Relaxed crystal structures

BaAu2P4 (Fddd), relaxed in PBE:
{"group": "Fddd", "origin": 2, "cell": {"a": 6.467, "b": 9.132, "c": 22.471}, "sites": [["Ba", "8a", 0.125, 0.125, 0.125], ["Au", "16g", 0.125, 0.125, 0.2895], ["P", "32h", 0.0626, 0.0118, 0.5461]]}

CaAuP (P63/mmc), relaxed in PBE:
{"group": "P6_3/mmc", "cell": {"a": 4.291, "c": 7.986}, "sites": [["Ca", "2a", 0, 0, 0], ["Au", "2d", "1/3", "2/3", 0.75], ["P", "2c", "1/3", "2/3", 0.25]]}

Na3AuP2 (P-1), relaxed in PBE:
{"group": "P-1", "cell": {"a": 6.818, "b": 5.954, "c": 5.57, "alpha": 60.39, "beta": 54.61, "gamma": 62.22}, "sites": [["Au", "1a", 0, 0, 0], ["P", "2i", 0.1556, 0.3084, -0.0364], ["Na", "1g", 0, 0.5, 0.5], ["Na", "2i", 0.6787, 0.168, 0.5751]]}

Na3AuP2 (C2/c), no spin, relaxed in PBE:
{"group": "C2/c", "cell": {"a": 9.776, "b": 5.426, "c": 10.896, "beta": 101.2}, "sites": [["Au", "4a", 0, 0, 0], ["P", "8f", 0.923, 0.2523, 0.1571], ["Na", "4e", 0, 0.7554, 0.25], ["Na", "8f", 0.8266, 0.4693, 0.4228]]}

Mg5Au2P4 (P-42m), relaxed in PBE:
{"group": "P-42m", "cell": {"a": 5.982, "c": 6.308}, "sites": [["Au", "1a", 0, 0, 0], ["Au", "1b", 0.5, 0.5, 0.5], ["Mg", "1d", 0.5, 0.5, 0], ["Mg", "2e", 0.5, 0, 0], ["Mg", "2f", 0.5, 0, 0.5], ["P", "4n", 0.2515, 0.2515, 0.2425]]}

SrAuP (P63/mmc), relaxed in PBE:
{"group": "P6_3/mmc", "cell": {"a": 4.37, "c": 8.551}, "sites": [["Sr", "2a", 0, 0, 0], ["Au", "2d", "1/3", "2/3", 0.75], ["P", "2c", "1/3", "2/3", 0.25]]}

Sr2AuP2 (P63/mmc), relaxed in PBE:
{"group": "P6_3/mmc", "cell": {"a": 4.526, "c": 28.663}, "sites": [["Sr", "2a", 0, 0, 0], ["Sr", "4e", 0, 0, 0.1456], ["Sr", "2c", "1/3", "2/3", 0.25], ["Au", "4f", "1/3", "2/3", 0.573], ["P", "4f", "1/3", "2/3", 0.0729], ["P", "4f", "1/3", "2/3", 0.7078]]}

Ba2AuP2 (C2/m), relaxed in PBE:
{"group": "C2/m", "cell": {"a": 16.562, "b": 4.421, "c": 8.773, "beta": 109.63}, "sites": [["Ba", "4i", 0.3838, 0, 0.0754], ["Ba", "4i", 0.3719, 0, 0.5839], ["Au", "4i", 0.7852, 0, 0.7775], ["P", "4i", 0.2107, 0, 0.7191], ["P", "4i", 0.96, 0, 0.8677]]}

Ba5Au4P5 (R-3m), no spin, relaxed in PBE:
{"group": "R-3m", "cell": {"a": 4.421, "c": 68.137}, "sites": [["Ba", "3a", 0, 0, 0], ["Ba", "6c", 0, 0, 0.0687], ["Ba", "6c", 0, 0, 0.1392], ["Au", "6c", 0, 0, 0.4358], ["Au", "6c", 0, 0, 0.7007], ["P", "6c", 0, 0, 0.7677], ["P", "6c", 0, 0, 0.367], ["P", "3b", 0, 0, 0.5]]}

Ba7Au5P6 (P3m1), no spin, relaxed in PBE:
{"group": "P3m1", "cell": {"a": 4.455, "c": 31.205}, "sites": [["Ba", "1a", 0, 0, 0], ["Ba", "1a", 0, 0, 0.1449], ["Ba", "1a", 0, 0, 0.2912], ["Ba", "1a", 0, 0, 0.4382], ["Ba", "1a", 0, 0, 0.5857], ["Ba", "1a", 0, 0, 0.7366], ["Ba", "1c", "2/3", "1/3", 0.8508], ["Au", "1b", "1/3", "2/3", 0.0696], ["Au", "1c", "2/3", "1/3", 0.2172], ["Au", "1b", "1/3", "2/3", 0.3642], ["Au", "1c", "2/3", "1/3", 0.5111], ["Au", "1b", "1/3", "2/3", 0.6587], ["P", "1c", "2/3", "1/3", 0.0682], ["P", "1b", "1/3", "2/3", 0.2171], ["P", "1c", "2/3", "1/3", 0.3637], ["P", "1b", "1/3", "2/3", 0.5099], ["P", "1c", "2/3", "1/3", 0.6563], ["P", "1b", "1/3", "2/3", 0.7984]]}

Ba7Au5P7 (P-6m2), no spin, relaxed in PBE:
{"group": "P-6m2", "cell": {"a": 4.589, "c": 28.878}, "sites": [["Ba", "1e", "2/3", "1/3", 0], ["Ba", "2g", 0, 0, 0.113], ["Ba", "2g", 0, 0, 0.2675], ["Ba", "2g", 0, 0, 0.4225], ["P", "2h", "1/3", "2/3", 0.0435], ["Au", "2h", "1/3", "2/3", 0.19], ["P", "2i", "2/3", "1/3", 0.1896], ["Au", "2i", "2/3", "1/3", 0.345], ["P", "2h", "1/3", "2/3", 0.3448], ["Au", "1d", "1/3", "2/3", 0.5], ["P", "1f", "2/3", "1/3", 0.5]]}
